Relaxed structures: Fm-3m HfN(100) on Pm-3m NiAl(110)

9 cells of HfN(100) on 8 of NiAl(110), with [02-1] along [1-11]; the film is strained by +3.4% and −2.5% in the plane and +0.0% along its normal. The learned potential PET-MAD placed the film on the substrate, for up to three pairs of terminations. DFT then relaxed up to 6 Å on each side of the interface, with the rest of the substrate held and the rest of the film rigid, and the same atoms of each slab alone.

The interface (48 Al, 54 Hf, 54 N and 48 Ni atoms), relaxed in r2SCAN+rVV10:
204
Lattice="5.7145 8.0815 0 -5.7145 8.0815 0 0 0 38.4" pbc="T T F"
Al -1.429 4.044 7.073
Al 1.428 4.044 7.073
Al -4.286 8.085 7.073
Al -1.429 8.085 7.073
Al 1.428 8.085 7.073
Al 4.285 8.085 7.073
Al -1.429 12.126 7.073
Al 1.428 12.126 7.073
Ni 0 2.023 7.211
Ni -2.857 6.063 7.211
Ni 0 6.063 7.211
Ni 2.857 6.063 7.211
Ni -2.857 10.104 7.211
Ni 0 10.104 7.211
Ni 2.857 10.104 7.211
Ni 0 14.145 7.211
Al -1.429 2.02 9.134
Al 1.428 2.02 9.134
Al -4.287 6.061 9.134
Al -1.429 6.061 9.134
Al 1.428 6.061 9.134
Al 4.285 6.061 9.134
Al -1.429 10.102 9.134
Al 1.428 10.102 9.134
Ni -2.858 4.04 9.188
Ni -0.001 4.04 9.188
Ni 2.856 4.04 9.188
Ni -2.858 8.081 9.188
Ni -0.001 8.081 9.188
Ni 2.856 8.081 9.188
Ni 5.714 8.081 9.188
Ni -0.001 12.122 9.188
Ni 0 2.02 11.156
Al -1.429 4.041 11.165
Al 1.428 4.041 11.165
Ni -2.857 6.061 11.156
Ni 0 6.061 11.156
Ni 2.857 6.061 11.156
Al -4.286 8.082 11.165
Al -1.429 8.082 11.165
Al 1.428 8.082 11.165
Al 4.285 8.082 11.165
Ni -2.857 10.102 11.156
Ni 0 10.102 11.156
Ni 2.857 10.102 11.156
Al -1.429 12.122 11.165
Al 1.428 12.122 11.165
Ni 0 14.143 11.156
Al -4.284 10.102 13.145
Al 4.284 10.1 13.143
Ni -2.842 4.037 13.207
Ni 2.834 4.043 13.2
Ni -0.01 4.059 13.196
Al -4.266 6.049 13.168
Al -1.449 6.074 13.168
Al 1.429 6.074 13.156
Ni -2.872 8.085 13.209
Ni -0.012 8.107 13.176
Ni 2.878 8.079 13.202
Al -1.452 10.105 13.183
Al 1.449 10.1 13.181
Ni 0.008 12.1 13.175
Al -1.433 14.131 13.159
Ni 0.008 16.141 13.198
Ni -0.001 2.02 15.071
Ni -0.021 6.112 15.11
Ni 0.02 14.092 15.112
Ni -2.857 6.064 15.229
Ni 2.848 6.061 15.151
Al -1.439 8.097 15.216
Al 1.421 8.102 15.177
Ni -2.967 10.094 15.197
Ni -0.003 10.104 15.171
Ni 2.962 10.111 15.189
Al -1.432 12.103 15.178
Al 1.441 12.11 15.21
Al -1.381 4.061 15.264
Al 1.349 4.05 15.255
Al -4.332 8.062 15.263
Al 4.362 8.069 15.257
Ni 2.835 4.011 17.135
Al 4.254 6.038 17.114
Al 1.447 6.074 17.128
Ni 2.859 8.107 17.125
Al -1.467 10.101 17.127
Al 1.469 10.111 17.122
Al 1.363 1.97 17.246
Al -1.376 2.059 17.231
Ni -2.84 4.083 17.209
Al -1.371 6.069 17.229
Ni -2.869 8.049 17.211
Ni 0.016 8.095 17.212
Ni -0.01 12.108 17.189
Al 1.363 14.144 17.23
Ni 0.172 4.119 18.053
Ni 5.473 7.988 18.061
Hf 2.531 3.817 19.684
Hf 3.085 8.29 19.668
Hf -1.989 4.664 19.829
Hf -3.822 7.442 19.846
Hf -0.047 2.013 19.933
Hf 0.536 6.51 19.86
Hf -1.302 9.153 19.9
Hf 1.2 11.027 19.899
Hf -0.632 13.674 19.856
N 0.268 4.243 20.045
N 5.35 7.862 20.046
N 2.808 6.055 20.067
N -1.635 6.918 20.078
N 0.905 8.739 20.091
N -3.54 9.688 20.089
N 3.443 10.499 20.089
N -1.002 11.444 20.091
N 1.539 13.264 20.078
N -1.954 4.693 22.146
N 0.581 6.499 22.144
N -3.858 7.41 22.149
N -1.312 9.189 22.148
N 1.213 10.995 22.147
N -0.678 13.686 22.142
N -0.049 2.011 22.179
N 2.491 3.815 22.156
Hf 0.281 4.256 22.226
Hf 2.808 6.053 22.221
Hf 5.333 7.848 22.224
N 3.125 8.29 22.16
Hf 3.434 10.523 22.249
Hf -1.641 6.938 22.259
Hf 0.921 8.739 22.253
Hf -3.533 9.663 22.252
Hf -1.019 11.445 22.252
Hf 1.544 13.245 22.258
Hf -0.049 2.012 24.477
Hf 2.493 3.81 24.486
N 0.267 4.256 24.502
Hf -1.961 4.706 24.468
N 2.808 6.052 24.517
Hf 0.59 6.5 24.468
N -1.632 6.948 24.537
Hf -3.852 7.397 24.467
N 5.349 7.848 24.501
Hf 3.123 8.293 24.488
N 0.903 8.741 24.54
Hf -1.32 9.198 24.455
N -3.548 9.646 24.53
N 3.449 10.538 24.529
Hf 1.223 10.988 24.455
N -1.001 11.445 24.54
N 1.533 13.237 24.538
Hf -0.689 13.685 24.468
N -0.049 2.011 26.746
N 2.49 3.807 26.746
Hf 0.268 4.256 26.746
N -1.954 4.705 26.746
Hf 2.808 6.052 26.746
N 0.586 6.501 26.746
Hf -1.637 6.95 26.746
N -3.859 7.399 26.746
Hf 5.348 7.848 26.746
N 3.125 8.297 26.746
Hf 0.903 8.746 26.746
N -1.319 9.195 26.746
Hf -3.542 9.644 26.746
Hf 3.443 10.542 26.746
N 1.221 10.991 26.746
Hf -1.002 11.44 26.746
Hf 1.538 13.236 26.746
N -0.684 13.685 26.746
Hf -0.047 2.011 28.992
Hf 2.492 3.807 28.992
N 0.27 4.256 29.017
Hf -1.952 4.705 28.992
N 2.81 6.051 29.017
Hf 0.588 6.501 28.992
N -1.635 6.95 29.017
Hf -3.857 7.399 28.992
N 5.35 7.847 29.017
Hf 3.127 8.297 28.992
N 0.905 8.745 29.017
Hf -1.317 9.195 28.992
N -3.539 9.643 29.017
N 3.445 10.541 29.017
Hf 1.222 10.99 28.992
N -1 11.439 29.017
N 1.54 13.235 29.017
Hf -0.682 13.684 28.992
Hf 0.272 4.257 31.15
Hf 2.812 6.053 31.15
Hf -1.633 6.95 31.15
Hf 5.352 7.848 31.15
Hf 0.907 8.746 31.15
Hf -3.537 9.644 31.15
Hf 3.447 10.542 31.15
Hf -0.998 11.44 31.15
Hf 1.542 13.236 31.15
N -0.045 2.011 31.34
N 2.495 3.806 31.34
N -1.95 4.704 31.34
N 0.59 6.5 31.34
N -3.854 7.398 31.34
N 3.13 8.296 31.34
N -1.315 9.194 31.34
N 1.225 10.99 31.34
N -0.68 13.684 31.34

The strained slab of Fm-3m HfN(100) alone (54 Hf and 54 N atoms), relaxed in r2SCAN+rVV10:
108
Lattice="5.7145 8.0815 0 -5.7145 8.0815 0 0 0 25.6" pbc="T T F"
N 0.261 4.254 7.116
N 2.8 6.05 7.116
N -1.644 6.948 7.116
N 5.34 7.846 7.116
N 0.895 8.744 7.116
N -3.549 9.642 7.116
N 3.435 10.54 7.116
N -1.009 11.438 7.116
N 1.53 13.234 7.116
Hf -0.057 2.01 7.281
Hf 2.483 3.805 7.281
Hf -1.962 4.703 7.281
Hf 0.578 6.499 7.281
Hf -3.866 7.397 7.281
Hf 3.118 8.295 7.281
Hf -1.327 9.193 7.281
Hf 1.213 10.989 7.281
Hf -0.692 13.683 7.281
N -0.057 2.01 9.375
N 2.483 3.806 9.375
N -1.962 4.704 9.375
N 0.578 6.5 9.375
N -3.867 7.397 9.375
N 3.118 8.295 9.375
N -1.326 9.193 9.375
N 1.213 10.989 9.375
N -0.692 13.683 9.375
Hf 0.261 4.255 9.47
Hf 2.8 6.051 9.47
Hf -1.644 6.948 9.47
Hf 5.34 7.846 9.47
Hf 0.896 8.744 9.47
Hf -3.549 9.642 9.47
Hf 3.435 10.54 9.47
Hf -1.01 11.438 9.47
Hf 1.531 13.234 9.47
Hf -0.057 2.01 11.634
Hf 2.483 3.806 11.634
Hf -1.962 4.704 11.634
Hf 0.578 6.5 11.634
Hf -3.866 7.398 11.634
Hf 3.118 8.295 11.634
Hf -1.327 9.194 11.634
Hf 1.213 10.989 11.634
Hf -0.692 13.683 11.634
N 0.261 4.255 11.731
N 2.8 6.051 11.731
N -1.644 6.949 11.731
N 5.34 7.846 11.731
N 0.895 8.745 11.731
N -3.549 9.643 11.731
N 3.435 10.54 11.731
N -1.009 11.438 11.731
N 1.53 13.234 11.731
N -0.057 2.01 13.921
N 2.483 3.806 13.921
Hf 0.261 4.255 13.921
N -1.962 4.704 13.921
Hf 2.8 6.051 13.921
N 0.578 6.5 13.921
Hf -1.644 6.949 13.921
N -3.866 7.398 13.921
Hf 5.34 7.846 13.921
N 3.118 8.295 13.921
Hf 0.896 8.744 13.921
N -1.327 9.193 13.921
Hf -3.549 9.642 13.921
Hf 3.435 10.54 13.921
N 1.213 10.989 13.921
Hf -1.009 11.438 13.921
Hf 1.531 13.234 13.921
N -0.692 13.683 13.921
Hf -0.055 2.01 16.167
Hf 2.485 3.805 16.167
N 0.263 4.254 16.192
Hf -1.96 4.703 16.167
N 2.803 6.05 16.192
Hf 0.58 6.499 16.167
N -1.642 6.948 16.192
Hf -3.865 7.397 16.167
N 5.342 7.846 16.192
Hf 3.12 8.295 16.167
N 0.898 8.744 16.192
Hf -1.325 9.193 16.167
N -3.547 9.642 16.192
N 3.438 10.54 16.192
Hf 1.215 10.989 16.167
N -1.007 11.438 16.192
N 1.533 13.234 16.192
Hf -0.69 13.683 16.167
Hf 0.265 4.255 18.325
Hf 2.805 6.051 18.325
Hf -1.64 6.949 18.325
Hf 5.344 7.847 18.325
Hf 0.9 8.745 18.325
Hf -3.545 9.643 18.325
Hf 3.44 10.541 18.325
Hf -1.005 11.439 18.325
Hf 1.535 13.235 18.325
N -0.052 2.009 18.515
N 2.488 3.805 18.515
N -1.957 4.703 18.515
N 0.583 6.499 18.515
N -3.862 7.397 18.515
N 3.122 8.295 18.515
N -1.322 9.193 18.515
N 1.218 10.989 18.515
N -0.687 13.682 18.515
